Relaxed structures: Fm-3m VN(100) on P-3m1 SrMg2N2(10-11)

9 cells of VN(100) on 3 of SrMg2N2(10-11), with [02-1] along [1-10-1]; the film is strained by +4.6% and −3.6% in the plane and +0.1% along its normal. The learned potential PET-MAD placed the film on the substrate, for up to three pairs of terminations. DFT then relaxed up to 6 Å on each side of the interface, with the rest of the substrate held and the rest of the film rigid, and the same atoms of each slab alone.

The interface (42 Mg, 96 N, 21 Sr and 54 V atoms), relaxed in r2SCAN+rVV10:
213
Lattice="-5.404 -7.0607 0 5.404 -7.0607 0 0 0 44.8" pbc="T T F"
Mg -0.004 -11.346 7.144
Mg -1.805 -4.285 7.144
Mg 1.798 -4.285 7.144
Sr -3.6 -8.206 7.606
Sr 0.003 -8.206 7.606
Sr 3.605 -8.206 7.606
N -1.804 -10.405 7.651
N 1.799 -10.405 7.651
N -0.002 -3.344 7.651
N -0.002 -13.306 8.055
N -1.803 -6.245 8.055
N 1.799 -6.245 8.055
Mg -3.606 -5.318 8.736
Mg -0.003 -5.318 8.736
Mg 3.599 -5.318 8.736
Mg -1.802 -9.897 9.73
Mg 1.8 -9.897 9.73
Mg -0.001 -2.837 9.73
N -3.603 -8.95 10.421
N -0.001 -8.95 10.421
N 3.602 -8.95 10.421
Sr 0 -13.992 10.611
Sr -1.802 -6.932 10.611
Sr 1.801 -6.932 10.611
N -3.603 -4.833 10.79
N 0 -4.833 10.79
N 3.602 -4.833 10.79
Mg -0.001 -10.938 11.428
Mg -1.802 -3.877 11.428
Mg 1.8 -3.877 11.428
Mg -3.603 -8.533 12.562
Mg 0 -8.533 12.562
Mg 3.603 -8.533 12.562
N -1.801 -7.57 13.248
N 1.801 -7.57 13.248
N 0 -0.509 13.248
Sr -3.603 -5.515 13.395
Sr 0 -5.515 13.395
Sr 3.603 -5.515 13.395
N 0 -10.52 13.541
N -1.801 -3.459 13.541
N 1.801 -3.459 13.541
Mg -1.801 -9.557 14.226
Mg 1.801 -9.557 14.226
Mg 0 -2.497 14.226
Mg -1.801 -7.154 15.361
Mg 1.801 -7.154 15.361
Mg 0 -0.094 15.361
N -3.603 -6.191 16.046
N 0 -6.191 16.046
N 3.603 -6.191 16.046
Sr 0 -11.197 16.193
Sr -1.801 -4.136 16.193
Sr 1.801 -4.136 16.193
N -1.801 -9.142 16.34
N 1.801 -9.142 16.34
N 0 -2.081 16.34
Mg -3.603 -8.178 17.025
Mg 0 -8.178 17.025
Mg 3.603 -8.178 17.025
Mg -3.603 -5.776 18.16
Mg 0 -5.776 18.16
Mg 3.603 -5.776 18.16
N 0 -11.873 18.845
N -1.801 -4.812 18.845
N 1.801 -4.812 18.845
Sr -1.801 -9.818 18.992
Sr 1.801 -9.818 18.992
Sr 0 -2.757 18.992
N -3.603 -7.763 19.139
N 0 -7.763 19.139
N 3.603 -7.763 19.139
Mg 0 -13.861 19.824
Mg -1.801 -6.8 19.824
Mg 1.801 -6.8 19.824
Mg -0.012 -11.457 20.971
Mg -1.803 -4.391 20.977
Mg 1.818 -4.395 20.974
N 0.003 -3.467 21.563
N -1.765 -10.458 21.669
N 1.762 -10.475 21.656
Sr 0.008 -8.402 21.74
Sr -3.605 -8.416 21.798
Sr 3.596 -8.377 21.801
N -0.01 -13.442 21.933
N 1.811 -6.409 21.944
N -1.795 -6.422 21.959
Mg -3.632 -5.471 22.63
Mg 0.023 -5.496 22.63
Mg 3.618 -5.457 22.681
Mg -0.039 -3.071 23.589
Mg 1.877 -10.084 23.742
Mg -1.847 -10.065 23.776
N -3.631 -9.11 24.298
N 3.62 -9.12 24.301
N -3.501 -4.957 24.656
N 0.008 -4.956 24.665
N 3.526 -4.886 24.709
Sr -1.931 -6.931 24.8
N 0.039 -9.284 24.935
Sr 0.018 -0.437 24.912
Sr 1.914 -6.966 24.953
Mg 0.037 -11.513 25.225
Mg 1.701 -3.922 25.32
Mg -1.785 -3.969 25.395
V -0.028 -9.248 26.718
N 0.134 -11.385 27.327
N -1.794 -9.226 27.299
N 0.541 -7.573 27.343
N -3.504 -6.888 27.383
N -1.287 -5.231 27.409
N 1.406 -3.822 27.398
N -0.329 -1.387 27.447
N 2.66 -10.022 27.491
N 3.194 -6.257 27.453
V -1.824 -11.415 27.595
V -3.386 -4.895 27.649
V -3.701 -8.899 27.674
V 3.171 -8.213 27.746
V 0.632 -5.607 27.662
V -0.089 -13.482 27.774
V -1.491 -7.254 27.764
V -0.578 -3.348 27.794
V -0.006 -11.544 29.408
V -1.686 -9.219 29.434
V 0.48 -7.648 29.442
N -2.049 -11.185 29.537
V 2.292 -9.989 29.523
V -3.62 -6.843 29.516
V 3.182 -6.129 29.507
V -1.039 -5.309 29.509
V 1.159 -3.73 29.455
N 0.367 -9.611 29.584
N -3.833 -8.841 29.601
N 2.697 -8.046 29.612
N -1.53 -7.231 29.65
N 1.025 -5.723 29.583
N -3.263 -4.897 29.585
V -0.588 -1.4 29.563
N -0.22 -13.544 29.681
N -0.868 -3.35 29.69
N 0.067 -11.579 31.585
N 2.499 -10.032 31.585
N -1.682 -9.247 31.567
N 0.68 -7.665 31.571
N -3.468 -6.919 31.599
N 3.122 -6.1 31.604
N -1.126 -5.304 31.609
N 1.331 -3.755 31.578
N -0.556 -1.375 31.63
V -1.965 -11.21 31.717
V 0.513 -9.646 31.68
V -3.666 -8.886 31.734
V 2.788 -8.065 31.704
V -1.313 -7.298 31.735
V 1.106 -5.731 31.698
V -3.184 -4.953 31.714
V -0.631 -3.389 31.746
V -0.02 -13.556 31.765
N -0.476 -13.491 33.651
V -0.176 -11.529 33.651
N -2.277 -11.137 33.651
V 2.226 -9.96 33.651
N 0.125 -9.568 33.651
V -1.977 -9.176 33.651
N -4.078 -8.784 33.651
N 2.526 -7.999 33.651
V 0.425 -7.607 33.651
N -1.677 -7.215 33.651
V -3.778 -6.822 33.651
V 2.827 -6.038 33.651
N 0.725 -5.645 33.651
V -1.376 -5.253 33.651
N -3.478 -4.861 33.651
V 1.025 -3.684 33.651
N -1.076 -3.292 33.651
V -0.776 -1.331 33.651
N -0.052 -11.558 35.672
N 2.35 -9.989 35.672
N -1.853 -9.204 35.672
N 0.549 -7.635 35.672
N -3.654 -6.851 35.672
N 2.951 -6.066 35.672
N -1.252 -5.282 35.672
N 1.149 -3.712 35.672
N -0.652 -1.359 35.672
V -0.306 -13.527 35.775
V -2.108 -11.173 35.775
V 0.294 -9.604 35.775
V -3.909 -8.82 35.775
V 2.696 -8.035 35.775
V -1.507 -7.251 35.775
V 0.895 -5.682 35.775
V -3.308 -4.897 35.775
V -0.907 -3.328 35.775
V -0.319 -11.489 37.574
V 2.083 -9.921 37.574
V -2.12 -9.136 37.574
V 0.282 -7.567 37.574
V -3.921 -6.782 37.574
V 2.684 -5.998 37.574
V -1.519 -5.213 37.574
V 0.882 -3.644 37.574
V -0.919 -1.291 37.574
N 0.055 -9.544 37.818
N 2.457 -7.975 37.818
N -1.746 -7.19 37.818
N 4.859 -6.406 37.818
N 0.656 -5.621 37.818
N -3.547 -4.837 37.818
N 3.058 -4.052 37.818
N -1.145 -3.268 37.818
N 1.256 -1.699 37.818

The strained slab of Fm-3m VN(100) alone (54 N and 54 V atoms), relaxed in r2SCAN+rVV10:
108
Lattice="-5.404 -7.0607 0 5.404 -7.0607 0 0 0 24" pbc="T T F"
N 2.553 -10.128 6.762
N -1.628 -9.287 6.778
N 0.75 -7.752 6.778
N 3.027 -6.089 6.784
N -0.989 -5.366 6.785
N 1.227 -3.685 6.758
N 0.093 -11.644 6.9
N -3.37 -6.944 6.881
N -0.538 -1.345 6.89
V 1.045 -5.695 7.039
V -0.477 -13.489 7.1
V -2.214 -11.132 7.061
V 0.642 -9.764 7.074
V -3.593 -8.87 7.096
V 2.766 -8.132 7.081
V -1.246 -7.377 7.072
V -2.935 -5.078 7.092
V -0.876 -3.304 7.065
V 0.537 -7.643 8.827
V 1.419 -3.828 8.843
V -0.062 -11.625 8.915
V 2.609 -10.014 8.906
V -1.774 -9.201 8.89
V -3.412 -6.919 8.935
V 3.259 -6.107 8.885
V -1.175 -5.304 8.873
N -0.119 -13.625 9.012
N -1.998 -11.184 9.004
N 0.448 -9.648 8.97
N -3.851 -8.881 8.987
N 2.686 -8.023 8.975
N -1.42 -7.269 9.039
N 1.026 -5.739 8.96
N -3.218 -4.925 8.988
N -0.716 -3.402 8.998
V -0.7 -1.444 8.963
N 0.144 -11.614 10.985
N 2.58 -10.065 10.977
N -1.698 -9.241 11
V 2.793 -8.086 11.038
N 0.759 -7.7 10.962
N -3.415 -6.94 11.004
N 3.169 -6.121 10.972
N -1.101 -5.338 11.001
N 1.395 -3.809 10.969
N -0.519 -1.408 11.011
V 0.005 -13.599 11.119
V -1.852 -11.232 11.139
V 0.601 -9.695 11.123
V -3.795 -8.903 11.066
V 1.187 -5.753 11.136
V -3.143 -4.972 11.101
V -0.568 -3.409 11.146
V -1.168 -7.346 11.174
N -0.405 -13.52 13.045
V -0.105 -11.559 13.045
N -2.207 -11.166 13.045
V 2.297 -9.989 13.045
N 0.195 -9.597 13.045
V -1.906 -9.205 13.045
N -4.008 -8.813 13.045
N 2.597 -8.028 13.045
V 0.495 -7.636 13.045
N -1.606 -7.244 13.045
V -3.708 -6.851 13.045
V 2.897 -6.067 13.045
N 0.796 -5.675 13.045
V -1.306 -5.282 13.045
N -3.407 -4.89 13.045
V 1.096 -3.713 13.045
N -1.006 -3.321 13.045
V -0.706 -1.36 13.045
N 0.019 -11.587 15.066
N 2.421 -10.018 15.066
N -1.782 -9.233 15.066
N 0.619 -7.664 15.066
N -3.584 -6.88 15.066
N 3.021 -6.095 15.066
N -1.182 -5.311 15.066
N 1.22 -3.742 15.066
N -0.582 -1.388 15.066
V -0.236 -13.556 15.17
V -2.037 -11.202 15.17
V 0.365 -9.633 15.17
V -3.838 -8.849 15.17
V 2.767 -8.064 15.17
V -1.437 -7.28 15.17
V 0.965 -5.711 15.17
V -3.238 -4.926 15.17
V -0.836 -3.357 15.17
V -0.248 -11.519 16.968
V 2.154 -9.95 16.968
V -2.049 -9.165 16.968
V 0.352 -7.596 16.968
V -3.851 -6.812 16.968
V 2.754 -6.027 16.968
V -1.449 -5.242 16.968
V 0.953 -3.674 16.968
V -0.848 -1.32 16.968
N -0.475 -13.496 17.212
N -2.276 -11.142 17.212
N 0.126 -9.573 17.212
N -4.077 -8.789 17.212
N 2.528 -8.004 17.212
N -1.675 -7.22 17.212
N 0.726 -5.65 17.212
N -3.477 -4.866 17.212
N -1.075 -3.297 17.212
